Relaxed structures: Mg2Pd5P2

In Mg2Pd5P2, every Pd atom was replaced by Pt or Au. Each began in the structure of Mg2Pd5P2, and the atoms and the lattice relaxed within its symmetry.

Mg2Pd5P2 (P4/mmm), relaxed in PBEsol (VASP):
{"group": "P4/mmm", "cell": {"a": 4.042, "c": 8.3}, "sites": [["Mg", "1a", 0, 0, 0], ["Mg", "1b", 0, 0, 0.5], ["P", "2h", 0.5, 0.5, 0.3721], ["Pd", "1c", 0.5, 0.5, 0], ["Pd", "4i", 0, 0.5, 0.2366]]}

Mg2Pd5P2 (P4/mmm), relaxed in r2SCAN+rVV10 (VASP):
{"group": "P4/mmm", "cell": {"a": 4.038, "c": 8.367}, "sites": [["Mg", "1a", 0, 0, 0], ["Mg", "1b", 0, 0, 0.5], ["P", "2h", 0.5, 0.5, 0.3744], ["Pd", "1c", 0.5, 0.5, 0], ["Pd", "4i", 0, 0.5, 0.2366]]}

Mg2Pd5P2 (P4/mmm), relaxed in MS-B86bl (VASP):
{"group": "P4/mmm", "cell": {"a": 4.061, "c": 8.328}, "sites": [["Mg", "1a", 0, 0, 0], ["Mg", "1b", 0, 0, 0.5], ["P", "2h", 0.5, 0.5, 0.3722], ["Pd", "1c", 0.5, 0.5, 0], ["Pd", "4i", 0, 0.5, 0.2378]]}

Mg2Pd5P2 (P4/mmm), relaxed in HSE06 (VASP):
{"group": "P4/mmm", "cell": {"a": 4.075, "c": 8.286}, "sites": [["Mg", "1a", 0, 0, 0], ["Mg", "1b", 0, 0, 0.5], ["P", "2h", 0.5, 0.5, 0.3731], ["Pd", "1c", 0.5, 0.5, 0], ["Pd", "4i", 0, 0.5, 0.2396]]}

Mg2Pt5P2 (P4/mmm), relaxed in PBEsol (VASP):
{"group": "P4/mmm", "cell": {"a": 4.046, "c": 8.376}, "sites": [["Mg", "1a", 0, 0, 0], ["Mg", "1b", 0, 0, 0.5], ["P", "2h", 0.5, 0.5, 0.3735], ["Pt", "1c", 0.5, 0.5, 0], ["Pt", "4i", 0, 0.5, 0.2372]]}

Mg2Pt5P2 (P4/mmm), relaxed in r2SCAN+rVV10 (VASP):
{"group": "P4/mmm", "cell": {"a": 4.049, "c": 8.397}, "sites": [["Mg", "1a", 0, 0, 0], ["Mg", "1b", 0, 0, 0.5], ["P", "2h", 0.5, 0.5, 0.3747], ["Pt", "1c", 0.5, 0.5, 0], ["Pt", "4i", 0, 0.5, 0.238]]}

Mg2Pt5P2 (P4/mmm), relaxed in MS-B86bl (VASP):
{"group": "P4/mmm", "cell": {"a": 4.047, "c": 8.38}, "sites": [["Mg", "1a", 0, 0, 0], ["Mg", "1b", 0, 0, 0.5], ["P", "2h", 0.5, 0.5, 0.3735], ["Pt", "1c", 0.5, 0.5, 0], ["Pt", "4i", 0, 0.5, 0.2373]]}

Mg2Au5P2 (P4/mmm), unstable to distortion according to a learned potential, relaxed in PBEsol (VASP):
{"group": "P4/mmm", "cell": {"a": 4.327, "c": 8.404}, "sites": [["Au", "1c", 0.5, 0.5, 0], ["Au", "4i", 0, 0.5, 0.2374], ["Mg", "1a", 0, 0, 0], ["Mg", "1b", 0, 0, 0.5], ["P", "2h", 0.5, 0.5, 0.3676]]}

Mg2Au5P2 (P4/mmm), unstable to distortion according to a learned potential, relaxed in r2SCAN+rVV10 (VASP):
{"group": "P4/mmm", "cell": {"a": 4.255, "c": 8.73}, "sites": [["Au", "1c", 0.5, 0.5, 0], ["Au", "4i", 0, 0.5, 0.2344], ["Mg", "1a", 0, 0, 0], ["Mg", "1b", 0, 0, 0.5], ["P", "2h", 0.5, 0.5, 0.3759]]}

Mg2Au5P2 (P4/mmm), unstable to distortion according to a learned potential, relaxed in MS-B86bl (VASP):
{"group": "P4/mmm", "cell": {"a": 4.341, "c": 8.397}, "sites": [["Au", "1c", 0.5, 0.5, 0], ["Au", "4i", 0, 0.5, 0.2396], ["Mg", "1a", 0, 0, 0], ["Mg", "1b", 0, 0, 0.5], ["P", "2h", 0.5, 0.5, 0.3677]]}

Mg2Au5P2 (P4/mmm), unstable to distortion according to a learned potential, relaxed in HSE06 (VASP):
{"group": "P4/mmm", "cell": {"a": 4.35, "c": 8.486}, "sites": [["Au", "1c", 0.5, 0.5, 0], ["Au", "4i", 0, 0.5, 0.2402], ["Mg", "1a", 0, 0, 0], ["Mg", "1b", 0, 0, 0.5], ["P", "2h", 0.5, 0.5, 0.3689]]}

Mg2Au5P2 (P4/mmm), held on the lattice of Mg2Pd5P2, relaxed in r2SCAN (VASP):
{"group": "P4/mmm", "cell": {"a": 4.055, "c": 8.376}, "sites": [["Au", "1c", 0.5, 0.5, 0], ["Au", "4i", 0, 0.5, 0.2338], ["Mg", "1a", 0, 0, 0], ["Mg", "1b", 0, 0, 0.5], ["P", "2h", 0.5, 0.5, 0.3786]]}

Mg2Au5P2 (P4/mmm), held on the lattice of Mg2Pd5P2, relaxed in PBEsol (VASP):
{"group": "P4/mmm", "cell": {"a": 4.042, "c": 8.3}, "sites": [["Au", "1c", 0.5, 0.5, 0], ["Au", "4i", 0, 0.5, 0.2333], ["Mg", "1a", 0, 0, 0], ["Mg", "1b", 0, 0, 0.5], ["P", "2h", 0.5, 0.5, 0.377]]}

Mg2Au5P2 (P4/mmm), held on the lattice of Mg2Pd5P2, relaxed in r2SCAN+rVV10 (VASP):
{"group": "P4/mmm", "cell": {"a": 4.038, "c": 8.368}, "sites": [["Au", "1c", 0.5, 0.5, 0], ["Au", "4i", 0, 0.5, 0.2334], ["Mg", "1a", 0, 0, 0], ["Mg", "1b", 0, 0, 0.5], ["P", "2h", 0.5, 0.5, 0.3789]]}

Mg2Au5P2 (P4/mmm), held on the lattice of Mg2Pd5P2, relaxed in MS-B86bl (VASP):
{"group": "P4/mmm", "cell": {"a": 4.06, "c": 8.329}, "sites": [["Au", "1c", 0.5, 0.5, 0], ["Au", "4i", 0, 0.5, 0.2347], ["Mg", "1a", 0, 0, 0], ["Mg", "1b", 0, 0, 0.5], ["P", "2h", 0.5, 0.5, 0.3769]]}
